Relaxed structures from a DFT study of MoO2Cl2 adsorbed on hydroxylated β-Ga2O3(010), with 5.8 terminal OH and 5.8 bridging OH per nm²

They can include metastable forms and reference structures, such as a clean host or a free molecule. Learned potentials proposed many of the starting structures, and made any amorphous part.

A slab (Cl2Ga48H32MoO90), relaxed in r2SCAN+rVV10 with the first 64 atoms held:
173
Lattice="11.595 0 0 -2.9132 11.8541 0 0 0 33" pbc="T T F"
H 0.086 2.013 5
H 5.877 2.017 5.003
H 3.481 5.823 5.08
H 9.279 5.826 5.08
H 0.776 6.104 5.14
H 6.575 6.106 5.142
H 3.143 9.469 5.338
H 8.938 9.467 5.337
O 2.661 6.245 5.365
O 8.458 6.245 5.366
O -0.102 5.953 5.536
O 5.697 5.956 5.538
O 2.764 10.25 5.752
O 8.56 10.249 5.751
O -0.211 1.915 5.909
O 5.583 1.913 5.912
H -0.789 7.461 6.334
H 5.008 7.463 6.335
H 4.661 0.448 6.402
H 10.461 0.448 6.402
H -1.98 11.414 6.382
H 3.818 11.414 6.382
H 4.384 3.201 6.571
H 10.173 3.206 6.567
Ga 0.117 4.928 7.009
Ga 5.914 4.929 7.009
Ga 2.827 6.977 6.999
Ga 8.624 6.977 7
O 1.466 0.061 7.066
O 7.263 0.061 7.067
O -1.32 7.886 7.054
O 4.476 7.888 7.054
O 1.3 11.826 7.138
O 7.098 11.827 7.137
O 1.547 3.789 7.156
O 7.344 3.789 7.156
O 4.306 3.982 7.152
O 10.102 3.982 7.155
O 1.374 8.075 7.207
O 7.172 8.075 7.207
Ga 1.709 9.922 7.244
Ga 7.506 9.922 7.244
Ga 1.116 1.959 7.26
Ga 6.912 1.959 7.261
Ga 2.921 4.041 8.534
Ga 8.717 4.042 8.535
Ga 4.236 1.048 8.644
Ga 10.034 1.049 8.644
O 2.686 2.036 8.598
O 8.483 2.036 8.598
O 0.06 5.902 8.586
O 5.857 5.903 8.587
O 2.857 5.961 8.554
O 8.654 5.961 8.554
Ga -0.029 7.827 8.558
Ga 5.768 7.827 8.558
O 0.17 9.835 8.603
O 5.967 9.835 8.604
Ga -1.381 10.825 8.586
Ga 4.416 10.825 8.587
O 2.834 9.941 8.747
O 8.632 9.941 8.747
O 0.025 1.931 8.768
O 5.823 1.93 8.769
O 4.15 3.976 10.048
O -1.287 7.874 10.044
O 4.507 7.887 10.042
O 1.543 3.847 10.131
O 7.339 3.85 10.138
O 9.946 3.986 10.053
Ga -0.034 4.845 10.08
Ga 5.761 4.838 10.07
Ga 2.904 7.003 10.073
Ga 8.696 7.003 10.073
O 1.334 8.008 10.142
O 7.126 8.016 10.138
O 4.278 0.045 10.188
O 10.07 0.048 10.187
Ga 1.33 1.871 10.212
Ga 7.128 1.877 10.221
Ga 1.547 9.986 10.213
Ga 7.343 9.99 10.207
O -1.4 11.815 10.151
O 4.393 11.821 10.151
Ga 2.984 4.048 11.564
Ga 8.787 4.057 11.576
O 0.056 5.884 11.597
O 5.838 5.902 11.569
O 2.829 5.964 11.593
O 8.608 5.973 11.597
Ga -0.116 7.801 11.574
Ga 5.67 7.819 11.572
O 0.1 9.794 11.645
Ga 4.36 1.057 11.73
Ga 10.148 1.065 11.725
O 0.172 1.921 11.739
O 5.97 1.925 11.749
O 2.78 2.049 11.652
O 8.574 2.062 11.656
O 5.882 9.815 11.651
O 2.707 9.944 11.749
O 8.495 9.947 11.738
Ga -1.476 10.792 11.69
Ga 4.313 10.822 11.703
O 4.296 3.989 13.006
O 10.069 3.995 13.018
O -1.392 7.858 13.016
O 4.378 7.861 13.026
O 1.654 3.911 13.149
Ga 0.07 4.863 13.129
Ga 5.875 4.894 13.088
Ga 2.804 6.953 13.143
Ga 8.602 7.001 13.129
O 7.022 7.958 13.144
Ga 1.439 1.884 13.219
O 7.424 3.904 13.18
O 1.256 7.944 13.176
Ga 1.453 9.946 13.237
Ga 7.217 9.967 13.222
O -1.424 11.806 13.239
O 4.365 11.845 13.246
O 4.278 0.029 13.261
O 10.075 0.047 13.267
Ga 7.228 1.915 13.251
Ga 3.192 3.993 14.512
Ga 5.49 7.855 14.54
O 0.078 2.045 14.616
O 2.787 2.147 14.619
O 8.602 2.167 14.636
Ga 8.997 4.029 14.564
O 0.085 5.926 14.64
O 8.622 5.932 14.639
O 5.889 5.96 14.6
Ga -0.298 7.832 14.553
O 0.071 9.694 14.6
O 5.848 9.703 14.615
O 8.579 9.812 14.623
O 5.863 1.956 14.719
O 2.854 5.882 14.678
Ga -1.415 10.747 14.749
Ga 4.235 1.038 14.802
Ga 10.082 1.095 14.786
O 2.774 9.915 14.754
Ga 4.416 10.832 14.793
H 5.707 2.791 15.214
H 5.454 5.48 15.34
H -0.414 5.462 15.371
H 3.369 6.389 15.372
H 9.12 6.403 15.366
H 0.5 2.136 15.496
H 8.171 9.732 15.509
H 2.219 10.262 15.483
O 4.528 4.007 15.852
O 10.068 4.323 16.019
O -1.369 7.54 16.01
O 4.434 7.5 16.018
H 7.292 0.837 16.175
O -1.465 11.62 16.345
O 1.277 11.824 16.279
O 4.605 11.765 16.333
O 10.217 0.237 16.386
H 4.135 8.243 16.546
H 10.357 3.6 16.587
H -1.642 8.262 16.587
H -0.538 11.743 16.641
H 6.384 11.851 16.648
H 4.237 4.01 16.769
H 4.785 0.259 16.979
Cl 0.528 2.341 17.659
Cl 8.241 9.553 17.712
Mo 0.054 0.015 18.12
O -1.516 11.637 19.105
O 10.374 0.28 19.18

A slab (Cl2Ga48H32MoO90), relaxed in r2SCAN+rVV10 with the first 64 atoms held:
173
Lattice="11.595 0 0 -2.9132 11.8541 0 0 0 33" pbc="T T F"
H 0.086 2.013 5
H 5.877 2.017 5.003
H 3.481 5.823 5.08
H 9.279 5.826 5.08
H 0.776 6.104 5.14
H 6.575 6.106 5.142
H 3.143 9.469 5.338
H 8.938 9.467 5.337
O 2.661 6.245 5.365
O 8.458 6.245 5.366
O -0.102 5.953 5.536
O 5.697 5.956 5.538
O 2.764 10.25 5.752
O 8.56 10.249 5.751
O -0.211 1.915 5.909
O 5.583 1.913 5.912
H -0.789 7.461 6.334
H 5.008 7.463 6.335
H 4.661 0.448 6.402
H 10.461 0.448 6.402
H -1.98 11.414 6.382
H 3.818 11.414 6.382
H 4.384 3.201 6.571
H 10.173 3.206 6.567
Ga 0.117 4.928 7.009
Ga 5.914 4.929 7.009
Ga 2.827 6.977 6.999
Ga 8.624 6.977 7
O 1.466 0.061 7.066
O 7.263 0.061 7.067
O -1.32 7.886 7.054
O 4.476 7.888 7.054
O 1.3 11.826 7.138
O 7.098 11.827 7.137
O 1.547 3.789 7.156
O 7.344 3.789 7.156
O 4.306 3.982 7.152
O 10.102 3.982 7.155
O 1.374 8.075 7.207
O 7.172 8.075 7.207
Ga 1.709 9.922 7.244
Ga 7.506 9.922 7.244
Ga 1.116 1.959 7.26
Ga 6.912 1.959 7.261
Ga 2.921 4.041 8.534
Ga 8.717 4.042 8.535
Ga 4.236 1.048 8.644
Ga 10.034 1.049 8.644
O 2.686 2.036 8.598
O 8.483 2.036 8.598
O 0.06 5.902 8.586
O 5.857 5.903 8.587
O 2.857 5.961 8.554
O 8.654 5.961 8.554
Ga -0.029 7.827 8.558
Ga 5.768 7.827 8.558
O 0.17 9.835 8.603
O 5.967 9.835 8.604
Ga -1.381 10.825 8.586
Ga 4.416 10.825 8.587
O 2.834 9.941 8.747
O 8.632 9.941 8.747
O 0.025 1.931 8.768
O 5.823 1.93 8.769
O 4.15 3.98 10.045
O -1.291 7.878 10.044
O 4.507 7.882 10.041
O 1.543 3.846 10.133
O 7.342 3.848 10.135
O 9.947 3.978 10.05
Ga -0.034 4.837 10.068
Ga 5.762 4.837 10.069
Ga 2.899 7.005 10.074
Ga 8.697 6.999 10.079
O 1.328 8.013 10.138
O 7.132 8.014 10.142
O 4.4 11.817 10.15
O 4.274 0.049 10.192
O 10.073 0.047 10.188
Ga 1.333 1.869 10.22
Ga 7.129 1.871 10.212
Ga 1.544 9.991 10.207
Ga 7.35 9.991 10.215
O -1.401 11.814 10.155
Ga 2.984 4.048 11.562
Ga 8.787 4.047 11.568
O 0.039 5.892 11.573
O 5.862 5.901 11.567
O 2.816 5.967 11.593
O 8.619 5.964 11.606
Ga -0.124 7.81 11.572
Ga 5.678 7.815 11.567
Ga 4.355 1.059 11.742
Ga 10.156 1.061 11.732
O 0.178 1.916 11.744
O 5.969 1.922 11.729
O 2.781 2.055 11.659
O 8.577 2.057 11.659
O 0.09 9.803 11.651
O 5.892 9.8 11.654
O 2.702 9.946 11.735
O 8.506 9.947 11.748
Ga -1.478 10.816 11.712
Ga 4.319 10.803 11.692
O 4.293 4.012 12.989
O 10.085 3.984 13.015
O 4.404 7.84 13.019
O -1.409 7.853 13.031
Ga 0.077 4.878 13.09
Ga 5.883 4.889 13.087
Ga 2.81 6.966 13.143
Ga 7.217 1.9 13.225
O 1.64 3.909 13.16
O 7.444 3.903 13.172
Ga 8.603 6.963 13.155
O 1.24 7.934 13.15
O 7.054 7.963 13.176
Ga 1.43 9.957 13.218
Ga 7.251 9.958 13.242
O 4.361 11.827 13.237
O 4.282 0.034 13.284
O 10.063 0.032 13.257
Ga 1.427 1.897 13.256
O -1.423 11.825 13.266
Ga 3.218 4.008 14.517
Ga 9.001 3.98 14.534
Ga -0.286 7.843 14.54
Ga 5.506 7.85 14.544
O 0.038 1.969 14.644
O 5.838 1.996 14.61
O 2.794 2.173 14.625
O 0.108 5.94 14.606
O 5.936 5.957 14.592
O 0.072 9.692 14.599
O 5.847 9.708 14.628
O 2.807 9.797 14.614
O 8.565 2.13 14.659
O 2.865 5.895 14.676
O 8.669 5.88 14.682
O 8.555 9.901 14.74
Ga 10.033 1.027 14.816
Ga 4.242 1.061 14.825
Ga -1.384 10.791 14.808
Ga 4.378 10.783 14.755
H -0.026 2.744 15.234
H 5.742 2.802 15.164
H -0.335 5.467 15.348
H 5.5 5.474 15.336
H 3.408 6.389 15.367
H 9.181 6.383 15.38
H 2.392 9.723 15.498
H 8.029 10.293 15.476
O 4.58 4.063 15.805
O 10.319 4.009 15.879
H 7.31 0.903 16.013
O -1.334 7.506 16.024
O 4.469 7.465 16.016
O 10.276 0.001 16.285
O 4.307 11.822 16.268
O -1.167 11.544 16.426
O 4.356 0.263 16.453
H 4.144 8.177 16.58
H -1.598 8.259 16.56
H 3.435 0.038 16.731
H 0.959 0.149 16.742
H 4.429 3.794 16.716
H 10.019 3.982 16.792
H 6.555 11.719 16.795
Cl 2.601 9.554 17.615
Cl 6.328 2.333 17.832
Mo 5.861 0.029 18.158
O 4.275 11.558 19.137
O 4.572 0.175 19.222

A slab (Cl2Ga48H32MoO90), relaxed in r2SCAN+rVV10 with the first 64 atoms held:
173
Lattice="11.595 0 0 -2.9132 11.8541 0 0 0 33" pbc="T T F"
H 0.086 2.013 5
H 5.877 2.017 5.003
H 3.481 5.823 5.08
H 9.279 5.826 5.08
H 0.776 6.104 5.14
H 6.575 6.106 5.142
H 3.143 9.469 5.338
H 8.938 9.467 5.337
O 2.661 6.245 5.365
O 8.458 6.245 5.366
O -0.102 5.953 5.536
O 5.697 5.956 5.538
O 2.764 10.25 5.752
O 8.56 10.249 5.751
O -0.211 1.915 5.909
O 5.583 1.913 5.912
H -0.789 7.461 6.334
H 5.008 7.463 6.335
H 4.661 0.448 6.402
H 10.461 0.448 6.402
H -1.98 11.414 6.382
H 3.818 11.414 6.382
H 4.384 3.201 6.571
H 10.173 3.206 6.567
Ga 0.117 4.928 7.009
Ga 5.914 4.929 7.009
Ga 2.827 6.977 6.999
Ga 8.624 6.977 7
O 1.466 0.061 7.066
O 7.263 0.061 7.067
O -1.32 7.886 7.054
O 4.476 7.888 7.054
O 1.3 11.826 7.138
O 7.098 11.827 7.137
O 1.547 3.789 7.156
O 7.344 3.789 7.156
O 4.306 3.982 7.152
O 10.102 3.982 7.155
O 1.374 8.075 7.207
O 7.172 8.075 7.207
Ga 1.709 9.922 7.244
Ga 7.506 9.922 7.244
Ga 1.116 1.959 7.26
Ga 6.912 1.959 7.261
Ga 2.921 4.041 8.534
Ga 8.717 4.042 8.535
Ga 4.236 1.048 8.644
Ga 10.034 1.049 8.644
O 2.686 2.036 8.598
O 8.483 2.036 8.598
O 0.06 5.902 8.586
O 5.857 5.903 8.587
O 2.857 5.961 8.554
O 8.654 5.961 8.554
Ga -0.029 7.827 8.558
Ga 5.768 7.827 8.558
O 0.17 9.835 8.603
O 5.967 9.835 8.604
Ga -1.381 10.825 8.586
Ga 4.416 10.825 8.587
O 2.834 9.941 8.747
O 8.632 9.941 8.747
O 0.025 1.931 8.768
O 5.823 1.93 8.769
O 4.149 3.981 10.047
O 9.947 3.979 10.05
O -1.292 7.878 10.044
O 4.507 7.88 10.042
O 1.542 3.844 10.136
O 7.342 3.851 10.134
Ga -0.033 4.836 10.068
Ga 5.762 4.839 10.072
Ga 2.899 7.002 10.076
Ga 8.696 7 10.078
O 1.327 8.01 10.137
O 7.131 8.015 10.142
O 4.399 11.82 10.146
O 4.274 0.047 10.19
O 10.072 0.049 10.19
Ga 1.33 1.869 10.222
Ga 7.128 1.875 10.211
Ga 1.543 9.989 10.206
Ga 7.348 9.992 10.214
O -1.4 11.814 10.156
Ga 2.987 4.045 11.567
Ga 8.786 4.051 11.567
O 0.039 5.889 11.574
O 5.858 5.902 11.572
O 2.812 5.962 11.595
O 8.616 5.966 11.604
Ga -0.126 7.807 11.571
Ga 5.678 7.816 11.57
Ga 4.356 1.058 11.737
Ga 10.152 1.062 11.736
O 0.177 1.913 11.749
O 5.964 1.931 11.727
O 2.781 2.054 11.663
O 8.575 2.063 11.659
O 0.088 9.8 11.651
O 5.889 9.801 11.651
O 2.7 9.941 11.731
O 8.503 9.95 11.749
Ga -1.479 10.816 11.712
Ga 4.314 10.802 11.682
O 4.293 4.015 12.997
O 10.083 3.987 13.014
O 4.396 7.837 13.015
O -1.415 7.851 13.029
Ga 0.079 4.874 13.091
Ga 5.877 4.907 13.103
Ga 2.805 6.958 13.145
O 1.236 7.928 13.15
Ga 7.212 1.909 13.222
O 1.641 3.901 13.171
O 7.435 3.912 13.178
Ga 8.594 6.966 13.152
O 7.045 7.964 13.172
Ga 1.43 9.949 13.219
Ga 7.245 9.957 13.24
O 4.358 11.837 13.216
O 4.284 0.028 13.273
O 10.06 0.033 13.261
Ga 1.426 1.895 13.262
O -1.421 11.822 13.268
Ga 3.225 4 14.53
Ga 8.998 3.987 14.532
Ga -0.293 7.835 14.537
O 0.037 1.964 14.65
O 5.835 1.993 14.621
O 2.802 2.162 14.64
O 0.105 5.936 14.607
O 5.915 5.98 14.611
Ga 5.472 7.865 14.555
O 0.067 9.683 14.597
O 5.843 9.714 14.624
O 2.818 9.791 14.592
O 8.564 2.139 14.651
O 2.863 5.886 14.679
O 8.659 5.884 14.681
O 8.545 9.897 14.742
Ga 4.38 10.798 14.735
Ga 4.25 1.046 14.814
Ga 10.024 1.028 14.823
Ga -1.392 10.777 14.801
H -0.028 2.742 15.236
H 5.714 2.814 15.153
H -0.343 5.46 15.345
H 5.49 5.486 15.354
H 3.382 6.398 15.377
H 9.173 6.389 15.377
H 2.453 9.702 15.495
H 8.019 10.294 15.475
O 4.597 4.064 15.808
O 10.317 4.014 15.876
H 7.242 0.958 16.007
O -1.342 7.503 16.023
O 4.399 7.52 16.014
O 7.205 0.011 16.217
O 10.272 0.001 16.289
O 4.303 0.1 16.377
O -1.175 11.511 16.431
H -1.621 8.259 16.546
H 4.044 8.257 16.528
H 4.496 3.703 16.698
H 0.449 11.786 16.656
H 0.967 0.14 16.752
H 10.019 4.003 16.79
H 6.557 11.729 16.812
O 2.923 9.874 17.242
Cl 5.972 2.064 17.926
Mo 2.827 11.455 17.936
O 1.545 11.365 19.008
Cl 4.645 11.339 19.325

A slab (Cl2Ga48H32MoO90), relaxed in r2SCAN+rVV10 with the first 64 atoms held:
173
Lattice="11.595 0 0 -2.9132 11.8541 0 0 0 33" pbc="T T F"
H 0.086 2.013 5
H 5.877 2.017 5.003
H 3.481 5.823 5.08
H 9.279 5.826 5.08
H 0.776 6.104 5.14
H 6.575 6.106 5.142
H 3.143 9.469 5.338
H 8.938 9.467 5.337
O 2.661 6.245 5.365
O 8.458 6.245 5.366
O -0.102 5.953 5.536
O 5.697 5.956 5.538
O 2.764 10.25 5.752
O 8.56 10.249 5.751
O -0.211 1.915 5.909
O 5.583 1.913 5.912
H -0.789 7.461 6.334
H 5.008 7.463 6.335
H 4.661 0.448 6.402
H 10.461 0.448 6.402
H -1.98 11.414 6.382
H 3.818 11.414 6.382
H 4.384 3.201 6.571
H 10.173 3.206 6.567
Ga 0.117 4.928 7.009
Ga 5.914 4.929 7.009
Ga 2.827 6.977 6.999
Ga 8.624 6.977 7
O 1.466 0.061 7.066
O 7.263 0.061 7.067
O -1.32 7.886 7.054
O 4.476 7.888 7.054
O 1.3 11.826 7.138
O 7.098 11.827 7.137
O 1.547 3.789 7.156
O 7.344 3.789 7.156
O 4.306 3.982 7.152
O 10.102 3.982 7.155
O 1.374 8.075 7.207
O 7.172 8.075 7.207
Ga 1.709 9.922 7.244
Ga 7.506 9.922 7.244
Ga 1.116 1.959 7.26
Ga 6.912 1.959 7.261
Ga 2.921 4.041 8.534
Ga 8.717 4.042 8.535
Ga 4.236 1.048 8.644
Ga 10.034 1.049 8.644
O 2.686 2.036 8.598
O 8.483 2.036 8.598
O 0.06 5.902 8.586
O 5.857 5.903 8.587
O 2.857 5.961 8.554
O 8.654 5.961 8.554
Ga -0.029 7.827 8.558
Ga 5.768 7.827 8.558
O 0.17 9.835 8.603
O 5.967 9.835 8.604
Ga -1.381 10.825 8.586
Ga 4.416 10.825 8.587
O 2.834 9.941 8.747
O 8.632 9.941 8.747
O 0.025 1.931 8.768
O 5.823 1.93 8.769
O -1.289 7.886 10.04
O 4.511 7.876 10.044
O 1.545 3.849 10.13
O 7.335 3.855 10.132
O 4.149 3.985 10.066
O 9.943 3.985 10.053
Ga -0.032 4.835 10.07
Ga 5.759 4.851 10.085
Ga 2.902 7 10.071
Ga 8.7 7.012 10.061
O 1.333 8.008 10.133
O 7.127 8.012 10.14
O 4.283 0.044 10.186
O 10.068 0.051 10.19
Ga 1.333 1.874 10.214
Ga 7.12 1.877 10.218
Ga 1.551 9.987 10.211
Ga 7.343 9.994 10.214
O -1.4 11.814 10.153
O 4.389 11.821 10.153
O 2.782 2.056 11.639
Ga 2.991 4.045 11.593
Ga 8.766 4.061 11.562
O 0.042 5.896 11.574
O 5.83 5.888 11.607
O 2.817 5.964 11.591
O 8.601 5.976 11.581
Ga -0.112 7.811 11.562
Ga 5.681 7.813 11.569
O 0.1 9.794 11.642
O 5.894 9.803 11.645
Ga 4.352 1.054 11.732
Ga 10.149 1.072 11.73
O 0.174 1.922 11.737
O 5.953 1.953 11.747
O 8.569 2.072 11.653
O 2.715 9.92 11.74
O 8.502 9.939 11.745
Ga -1.474 10.794 11.697
Ga 4.32 10.801 11.695
O 10.054 4.04 13.014
O -1.407 7.849 13.012
O 4.399 7.848 13.02
O 1.617 3.908 13.137
O 4.228 4.029 13.114
Ga 0.065 4.884 13.098
Ga 5.822 4.871 13.143
Ga 2.805 6.971 13.126
Ga 8.595 6.993 13.103
Ga 1.441 1.859 13.223
Ga 7.219 1.905 13.226
O 7.418 3.929 13.181
O 1.244 7.945 13.154
O 7.047 7.982 13.171
Ga 1.449 9.951 13.23
Ga 7.246 9.989 13.241
O -1.414 11.798 13.242
O 4.382 11.832 13.225
O 4.309 0.021 13.252
O 10.086 0.061 13.265
O 2.845 2.113 14.529
Ga 8.983 3.996 14.528
Ga -0.303 7.843 14.532
Ga 5.489 7.878 14.533
O 0.068 1.992 14.617
O 8.589 2.157 14.608
Ga 3.001 4.01 14.59
O 0.09 5.952 14.615
O 0.051 9.682 14.594
O 5.835 9.727 14.598
O 5.907 2.001 14.715
O 5.952 5.948 14.675
O 8.556 5.944 14.687
O 2.91 5.954 14.668
O 2.757 9.883 14.747
Ga 4.28 1.048 14.812
Ga 10.052 1.076 14.829
O 8.541 9.921 14.754
Ga -1.386 10.809 14.81
Ga 4.387 10.833 14.783
H 6.905 5.92 14.927
H 3.462 6.466 15.339
H 9.135 6.466 15.349
H 0.333 2.573 15.352
H -0.338 5.454 15.355
H 2.207 10.315 15.447
H 6.463 1.712 15.463
H 8.011 10.347 15.47
O 10.186 4.111 15.931
O -1.438 7.508 15.973
O 4.449 7.55 16.025
O 1.573 3.876 16.107
O 10.236 0.021 16.281
O 3.961 3.984 16.308
O 1.564 11.842 16.267
O 4.425 11.821 16.3
H -1.82 8.284 16.394
H 3.989 8.318 16.376
O -1.18 11.558 16.428
H 4.723 4.55 16.487
H 0.687 11.72 16.677
H 3.567 11.771 16.749
H 6.463 11.764 16.715
H 0.934 0.127 16.763
H 9.851 4.319 16.808
Mo 2.367 4.143 17.657
O 2.275 2.694 18.474
Cl 0.742 5.474 18.54
Cl 4.032 5.345 18.759

A slab (Ga48H32O88), relaxed in r2SCAN+rVV10 with the first 64 atoms held:
168
Lattice="11.595 0 0 -2.9132 11.8541 0 0 0 29" pbc="T T F"
H 0.086 2.013 5
H 5.877 2.017 5.003
H 3.481 5.823 5.08
H 9.279 5.826 5.08
H 0.776 6.104 5.14
H 6.575 6.106 5.142
H 3.143 9.469 5.338
H 8.938 9.467 5.337
O 2.661 6.245 5.365
O 8.458 6.245 5.366
O -0.102 5.953 5.536
O 5.697 5.956 5.538
O 2.764 10.25 5.752
O 8.56 10.249 5.751
O -0.211 1.915 5.909
O 5.583 1.913 5.912
H -0.789 7.461 6.334
H 5.008 7.463 6.335
H 4.661 0.448 6.402
H 10.461 0.448 6.402
H -1.98 11.414 6.382
H 3.818 11.414 6.382
H 4.384 3.201 6.571
H 10.173 3.206 6.567
Ga 0.117 4.928 7.009
Ga 5.914 4.929 7.009
Ga 2.827 6.977 6.999
Ga 8.624 6.977 7
O 1.466 0.061 7.066
O 7.263 0.061 7.067
O -1.32 7.886 7.054
O 4.476 7.888 7.054
O 1.3 11.826 7.138
O 7.098 11.827 7.137
O 1.547 3.789 7.156
O 7.344 3.789 7.156
O 4.306 3.982 7.152
O 10.102 3.982 7.155
O 1.374 8.075 7.207
O 7.172 8.075 7.207
Ga 1.709 9.922 7.244
Ga 7.506 9.922 7.244
Ga 1.116 1.959 7.26
Ga 6.912 1.959 7.261
Ga 2.921 4.041 8.534
Ga 8.717 4.042 8.535
Ga 4.236 1.048 8.644
Ga 10.034 1.049 8.644
O 2.686 2.036 8.598
O 8.483 2.036 8.598
O 0.06 5.902 8.586
O 5.857 5.903 8.587
O 2.857 5.961 8.554
O 8.654 5.961 8.554
Ga -0.029 7.827 8.558
Ga 5.768 7.827 8.558
O 0.17 9.835 8.603
O 5.967 9.835 8.604
Ga -1.381 10.825 8.586
Ga 4.416 10.825 8.587
O 2.834 9.941 8.747
O 8.632 9.941 8.747
O 0.025 1.931 8.768
O 5.823 1.93 8.769
O 4.152 3.982 10.046
O -1.29 7.875 10.042
O 4.505 7.883 10.039
O 1.541 3.848 10.133
O 7.341 3.852 10.136
O 9.949 3.983 10.051
Ga -0.034 4.845 10.08
Ga 5.764 4.842 10.072
Ga 2.9 7.002 10.072
Ga 8.695 7.001 10.073
O 1.331 8.008 10.139
O 7.128 8.014 10.141
O 4.276 0.046 10.189
O 10.074 0.047 10.185
Ga 1.328 1.871 10.221
Ga 7.124 1.876 10.218
Ga 1.549 9.988 10.211
Ga 7.346 9.99 10.216
O -1.404 11.816 10.15
O 4.395 11.82 10.152
Ga 2.985 4.043 11.559
Ga 8.793 4.048 11.573
O 0.044 5.89 11.596
O 5.853 5.911 11.571
O 2.814 5.959 11.589
O 8.614 5.964 11.596
Ga -0.124 7.807 11.57
Ga 5.668 7.828 11.567
O 0.098 9.793 11.642
Ga 4.354 1.061 11.732
Ga 10.149 1.065 11.723
O 5.965 1.932 11.74
O 2.779 2.06 11.652
O 8.572 2.063 11.655
O 5.886 9.805 11.65
O 2.709 9.936 11.745
O 8.5 9.937 11.748
Ga -1.477 10.797 11.692
Ga 4.318 10.815 11.701
O 0.167 1.931 11.753
O 4.295 4.015 12.997
O 10.091 3.975 13.019
O 4.376 7.848 13.016
O -1.418 7.867 13.013
Ga 0.072 4.883 13.13
Ga 5.884 4.899 13.088
Ga 2.794 6.955 13.134
Ga 8.594 6.976 13.133
O 10.058 0.038 13.24
Ga 1.416 1.888 13.249
Ga 7.226 1.917 13.24
O 1.634 3.903 13.171
O 7.437 3.908 13.178
O 1.239 7.939 13.167
O 7.039 7.97 13.174
Ga 1.44 9.944 13.225
O -1.407 11.819 13.219
O 4.353 11.848 13.24
O 4.286 0.023 13.257
Ga 7.248 9.968 13.252
Ga 3.196 3.998 14.503
Ga -0.325 7.843 14.543
Ga 5.483 7.857 14.532
O 2.816 2.159 14.605
O 8.612 2.153 14.644
Ga 9.012 4.009 14.555
O 0.071 5.948 14.649
O 8.632 5.904 14.647
O 5.896 5.964 14.604
O 0.052 9.691 14.6
O 5.813 9.705 14.601
O 5.855 1.997 14.666
O 2.843 5.886 14.672
O 2.755 9.869 14.744
Ga 4.248 1.032 14.805
Ga 10.058 1.023 14.813
O 0.128 1.9 14.779
O 8.54 9.955 14.772
Ga -1.382 10.818 14.785
Ga 4.38 10.829 14.778
H 5.707 2.823 15.175
H 5.449 5.476 15.334
H -0.43 5.457 15.362
H 3.38 6.393 15.353
H 9.134 6.402 15.357
H 0.675 1.466 15.485
H 2.191 10.25 15.451
H 8.012 10.413 15.483
O 4.538 4.042 15.844
O 10.118 4.277 16.01
O 4.417 7.506 16.014
O -1.428 7.569 16.001
H 7.32 0.861 16.115
O 1.523 0.043 16.225
O 4.349 0.011 16.3
H 10.566 3.49 16.332
H -1.879 8.352 16.329
O 4.366 11.773 16.332
O 7.221 11.798 16.253
H 3.983 8.271 16.4
H 2.397 0.068 16.643
H 6.326 11.645 16.598
H 5.229 0.113 16.697
H 4.261 4.002 16.763
